Relaxed crystal structures

CaPd2Pt3 (P6/mmm), relaxed in r2SCAN:
{"group": "P6/mmm", "cell": {"a": 5.313, "c": 4.416}, "sites": [["Ca", "1a", 0, 0, 0], ["Pd", "2c", "1/3", "2/3", 0], ["Pt", "3g", 0.5, 0, 0.5]]}

LaPd2Pt3 (P6/mmm), relaxed in LDA:
{"group": "P6/mmm", "cell": {"a": 5.298, "c": 4.364}, "sites": [["La", "1a", 0, 0, 0], ["Pd", "2c", "1/3", "2/3", 0], ["Pt", "3g", 0.5, 0, 0.5]]}
